Relaxed point defects in Bi3InS6 (R3m)

Each is one defect in a periodic cell, named by the atoms that it adds and removes. Nearby atoms may have rearranged, and its site needn't be the most stable one. Unless it was free, the lattice is the bulk crystal's, which may come from another functional.

Hf in place of one Bi atom (Bi20HfIn7S42, charge +1), relaxed in r2SCAN+rVV10:
70
Lattice="-7.9204 -6.8593 0 1.9801 -10.2889 0 0 -2.2864 18.5545" pbc="T T T"
Bi -3.975 -6.866 0.145
Bi -0.01 -6.872 0.144
Bi -1.99 -3.436 0.145
Bi -3.966 -13.728 0.152
Bi -5.955 -10.301 0.154
Bi -1.994 -10.291 0.153
Bi 1.967 -10.297 0.154
S -5.955 -12.589 1.615
S -1.984 -12.565 1.611
S -3.989 -9.136 1.617
S -0.016 -9.144 1.616
S -5.957 -5.716 1.615
S -1.994 -5.715 1.601
S -0.019 -2.284 1.615
S -3.943 -11.429 4.378
S -1.99 -8.008 4.371
S -3.938 -4.558 4.379
S 0.025 -4.597 4.379
S -5.921 -15.102 4.561
S 0.205 -11.334 4.56
S -6.128 -7.894 4.558
Bi -3.941 -13.728 5.845
Bi -5.944 -10.298 5.841
Bi -1.966 -10.287 5.839
Bi 0.003 -6.892 5.835
Bi -3.961 -6.846 5.839
Bi -1.95 -3.428 5.839
Hf -5.931 -17.155 6.026
S -4.115 -16.094 7.604
S 0.168 -9.245 7.609
S 0.015 -2.108 7.606
S -5.943 -12.57 7.727
S -1.985 -12.6 7.725
S -3.94 -9.153 7.737
S -1.973 -5.729 7.7
Bi -1.964 -14.861 9.617
Bi -3.96 -11.445 9.607
Bi -0.002 -11.439 9.642
Bi -5.938 -8.029 9.642
Bi -1.992 -8.015 9.615
Bi 0.014 -4.606 9.612
Bi -5.928 -14.872 9.653
S -5.949 -17.163 11.107
S -3.959 -13.741 11.085
S -5.963 -10.299 11.083
S -1.975 -10.29 11.08
S -3.928 -6.897 11.071
S 0.001 -6.822 11.078
S -2.022 -3.459 11.07
S -3.958 -15.994 13.946
S -5.942 -12.563 13.947
S -1.984 -12.566 13.947
S -3.966 -9.137 13.946
S -0.003 -9.132 13.949
S -1.979 -5.708 13.948
S -0.004 -2.279 13.948
In -5.94 -14.849 15.106
In -1.979 -14.85 15.107
In -3.964 -11.419 15.107
In -0.005 -11.42 15.105
In -5.944 -7.989 15.106
In -1.987 -7.992 15.107
In -0.003 -4.562 15.108
S -5.935 -17.142 16.802
S -3.96 -13.717 16.803
S -0.003 -13.71 16.806
S -5.941 -10.288 16.803
S -1.979 -10.283 16.801
S -3.96 -6.852 16.803
S 0 -6.857 16.802

Hf in place of one Bi atom (Bi20HfIn7S42, charge -1), relaxed in r2SCAN+rVV10:
70
Lattice="-7.9204 -6.8593 0 1.9801 -10.2889 0 0 -2.2864 18.5545" pbc="T T T"
Bi -3.998 -13.721 0.14
Hf 1.96 -10.306 0.064
Bi -5.972 -10.207 0.137
Bi 0.028 -6.854 0.143
Bi -1.989 -3.398 0.143
Bi -1.981 -10.282 0.166
Bi -3.982 -6.82 0.182
S 0.185 -9.25 1.459
S -6.194 -5.778 1.454
S 0.025 -2.086 1.493
S -2.013 -12.653 1.593
S -5.957 -12.577 1.574
S -3.962 -9.141 1.602
S -2.002 -5.763 1.59
S -5.918 -14.864 4.382
S -3.94 -11.437 4.384
S 0.017 -11.437 4.375
S -5.912 -8 4.384
S -1.947 -8.015 4.378
S -3.947 -4.59 4.382
S 0.023 -4.563 4.37
Bi -5.928 -17.151 5.849
Bi -1.968 -3.436 5.849
Bi -3.947 -13.724 5.857
Bi -5.927 -10.291 5.856
Bi -1.965 -10.294 5.856
Bi -3.942 -6.868 5.86
Bi 0.015 -6.86 5.852
S -3.952 -16.013 7.737
S -5.926 -12.575 7.737
S -1.969 -12.581 7.739
S -3.95 -9.149 7.743
S 0.011 -9.14 7.736
S -1.965 -5.72 7.739
S 0.007 -2.29 7.736
Bi -5.934 -14.861 9.641
Bi -1.974 -14.865 9.637
Bi -3.955 -11.432 9.638
Bi 0.003 -11.434 9.639
Bi -5.936 -8.003 9.644
Bi -1.976 -8.004 9.647
Bi 0.009 -4.574 9.635
S -5.948 -17.148 11.104
S -3.958 -13.722 11.109
S -5.942 -10.29 11.108
S -1.984 -10.293 11.115
S -3.964 -6.86 11.117
S -0.001 -6.861 11.114
S -1.979 -3.434 11.098
S -4.022 -15.961 13.934
S -1.914 -12.567 13.942
S -0.023 -2.203 13.895
S -5.906 -12.429 13.966
S -3.972 -9.094 14.003
S -0.02 -9.066 13.976
S -1.992 -5.621 13.99
In -2.057 -14.844 15.069
In -5.963 -14.711 15.077
In -3.857 -11.397 15.075
In 0.017 -11.346 15.14
In -5.983 -7.943 15.128
In -1.991 -7.91 15.149
In -0.005 -4.44 15.108
S -3.913 -13.729 16.789
S -2.06 -10.364 16.835
S 0.021 -6.913 16.837
S -3.906 -6.838 16.818
S -5.952 -17.389 16.93
S 0.172 -13.648 16.983
S -6.175 -10.216 16.956

Hf in place of one Bi atom (Bi20HfIn7S42, atomic moments summing to 0.6 μB), relaxed in r2SCAN+rVV10:
70
Lattice="-7.9204 -6.8593 0 1.9801 -10.2889 0 0 -2.2864 18.5545" pbc="T T T"
Bi -4.001 -13.741 0.15
Hf 1.963 -10.303 0.077
Bi -1.979 -10.309 0.166
Bi -5.968 -10.241 0.157
Bi -3.972 -6.852 0.181
Bi 0.028 -6.87 0.157
Bi -1.995 -3.422 0.155
S 0.168 -9.257 1.469
S -6.148 -5.796 1.465
S 0.01 -2.097 1.494
S -5.954 -12.582 1.594
S -2.012 -12.643 1.599
S -3.96 -9.148 1.606
S -1.989 -5.757 1.597
S -5.919 -14.871 4.366
S -3.938 -11.443 4.37
S 0.019 -11.444 4.362
S -5.917 -8.008 4.369
S -1.946 -8.021 4.366
S -3.947 -4.595 4.367
S 0.02 -4.568 4.359
Bi -5.929 -17.154 5.838
Bi -3.948 -13.728 5.844
Bi -5.929 -10.295 5.843
Bi -1.965 -10.298 5.843
Bi -3.943 -6.871 5.844
Bi 0.016 -6.862 5.839
Bi -1.971 -3.437 5.838
S -3.952 -16.018 7.72
S -5.926 -12.584 7.722
S -1.972 -12.587 7.723
S -3.948 -9.156 7.728
S 0.01 -9.149 7.722
S -1.97 -5.728 7.727
S 0.008 -2.297 7.722
Bi -5.937 -14.871 9.619
Bi -1.976 -14.874 9.616
Bi -3.955 -11.441 9.618
Bi 0 -11.444 9.618
Bi -5.935 -8.01 9.62
Bi -1.974 -8.015 9.628
Bi 0.009 -4.585 9.616
S -5.949 -17.158 11.085
S -3.963 -13.728 11.091
S -5.942 -10.294 11.086
S -1.985 -10.301 11.099
S -3.964 -6.867 11.097
S -0.001 -6.867 11.099
S -1.981 -3.443 11.081
S -0.019 -2.25 13.93
S -4.051 -16.007 13.96
S -1.91 -12.613 13.967
S -5.916 -12.45 13.975
S -3.981 -9.133 14.025
S -0.018 -9.111 14.007
S -1.991 -5.663 14.007
In -2.072 -14.903 15.064
In -5.976 -14.727 15.065
In -3.854 -11.441 15.081
In 0.021 -11.4 15.148
In -5.985 -7.992 15.143
In -0.013 -4.491 15.133
In -1.998 -7.955 15.151
S -3.929 -13.725 16.795
S -2.03 -10.352 16.826
S 0.028 -6.905 16.83
S -3.931 -6.834 16.822
S -5.948 -17.397 16.959
S 0.186 -13.648 16.995
S -6.161 -10.209 16.976

Hf in place of one Bi atom (Bi20HfIn7S42, charge +1), relaxed in HSE06:
70
Lattice="-7.9204 -6.8593 0 1.9801 -10.2889 0 0 -2.2864 18.5545" pbc="T T T"
Bi -3.972 -13.728 0.125
Bi -5.954 -10.297 0.128
Bi -1.991 -10.297 0.125
Bi 1.967 -10.298 0.128
Bi -3.973 -6.867 0.12
Bi -0.013 -6.869 0.12
Bi -1.993 -3.438 0.119
S -1.996 -5.714 1.549
S -5.958 -12.581 1.555
S -1.991 -12.57 1.554
S -3.982 -9.139 1.554
S -0.018 -9.142 1.553
S -5.954 -5.715 1.552
S -0.019 -2.285 1.553
S -3.943 -11.43 4.438
S -1.987 -8.006 4.434
S -3.937 -4.558 4.435
S 0.026 -4.596 4.435
S -5.919 -15.098 4.608
S 0.203 -11.34 4.609
S -6.122 -7.897 4.604
Bi -3.944 -13.733 5.869
Bi -5.947 -10.291 5.863
Bi -1.961 -10.291 5.862
Bi 0.01 -6.896 5.861
Bi -3.97 -6.845 5.865
Bi -1.946 -3.424 5.866
Hf -5.928 -17.154 6.056
S -4.12 -16.095 7.607
S 0.171 -9.25 7.609
S 0.016 -2.102 7.609
S -5.941 -12.568 7.734
S -1.988 -12.602 7.731
S -3.938 -9.156 7.743
S -1.972 -5.73 7.702
Bi -5.925 -14.873 9.627
Bi -1.959 -14.855 9.594
Bi -3.96 -11.446 9.58
Bi -0.003 -11.436 9.618
Bi -5.938 -8.031 9.617
Bi -1.999 -8.014 9.59
Bi 0.019 -4.615 9.587
S -3.963 -13.745 11.029
S -5.965 -10.297 11.026
S -1.972 -10.289 11.024
S -3.925 -6.901 11.015
S 0.006 -6.821 11.022
S -2.024 -3.459 11.013
S -5.949 -17.163 11.053
S -3.959 -15.995 13.997
S -5.941 -12.564 14
S -1.986 -12.565 14
S -3.964 -9.136 14
S -0.001 -9.132 14.001
S -1.981 -5.704 14.001
S -0.006 -2.278 14.001
In -5.94 -14.849 15.129
In -1.983 -14.849 15.13
In -3.965 -11.419 15.13
In -0.007 -11.42 15.127
In -5.946 -7.989 15.127
In -1.985 -7.99 15.128
In -0.002 -4.562 15.13
S -5.936 -17.141 16.81
S -3.962 -13.715 16.812
S -0.004 -13.711 16.814
S -5.942 -10.288 16.813
S -1.978 -10.283 16.809
S -3.961 -6.854 16.811
S 0.001 -6.855 16.811

Hf in place of one Bi atom (Bi20HfIn7S42, atomic moments summing to 0.6 μB), relaxed in HSE06:
70
Lattice="-7.9204 -6.8593 0 1.9801 -10.2889 0 0 -2.2864 18.5545" pbc="T T T"
Bi -3.973 -13.723 0.128
Bi -5.953 -10.294 0.132
Bi -1.993 -10.294 0.129
Bi 1.965 -10.294 0.133
Bi -3.977 -6.862 0.126
Bi -0.016 -6.863 0.125
Bi -1.994 -3.435 0.121
S -5.958 -12.581 1.557
S -1.991 -12.569 1.555
S -3.989 -9.14 1.557
S -0.023 -9.144 1.556
S -5.958 -5.716 1.556
S -1.997 -5.712 1.552
S -0.023 -2.286 1.555
S -2.004 -8.007 4.444
S -3.925 -11.428 4.451
S 0.045 -4.594 4.461
S -3.929 -4.548 4.453
S -5.944 -15.104 4.6
S 0.204 -11.321 4.62
S -6.124 -7.899 4.612
Bi -3.931 -13.743 5.863
Bi -5.934 -10.286 5.885
Bi -1.971 -10.292 5.893
Bi -3.964 -6.854 5.879
Bi 0.011 -6.906 5.874
Bi -1.931 -3.41 5.872
Hf -5.925 -17.143 6.054
S -4.116 -16.102 7.604
S 0.178 -9.258 7.616
S 0.033 -2.09 7.608
S -5.959 -12.568 7.717
S -1.998 -12.603 7.716
S -3.911 -9.14 7.742
S -1.984 -5.742 7.693
Bi 0.023 -4.608 9.547
Bi -5.906 -14.858 9.589
Bi -1.955 -14.856 9.56
Bi -3.963 -11.439 9.552
Bi -0.02 -11.445 9.603
Bi -5.938 -8.014 9.62
Bi -1.98 -8.003 9.578
S -5.951 -17.158 11.015
S -3.951 -13.739 11.002
S -5.982 -10.303 10.999
S -1.988 -10.303 10.998
S -3.899 -6.896 10.993
S 0.047 -6.801 10.994
S -2.039 -3.479 10.992
S -3.959 -15.983 13.995
S -5.941 -12.554 14.003
S -1.987 -12.554 14.001
S -3.966 -9.125 13.998
S -0.004 -9.121 13.998
S -1.981 -5.694 14.004
S -0.005 -2.266 14.002
In -5.942 -14.84 15.121
In -1.984 -14.837 15.123
In -3.966 -11.405 15.123
In -0.008 -11.406 15.119
In -5.945 -7.975 15.121
In -1.987 -7.979 15.123
In -0.003 -4.55 15.123
S -5.938 -17.142 16.811
S -3.964 -13.719 16.814
S -0.009 -13.71 16.816
S -5.945 -10.289 16.815
S -1.98 -10.282 16.81
S -3.965 -6.859 16.812
S -0.003 -6.861 16.812
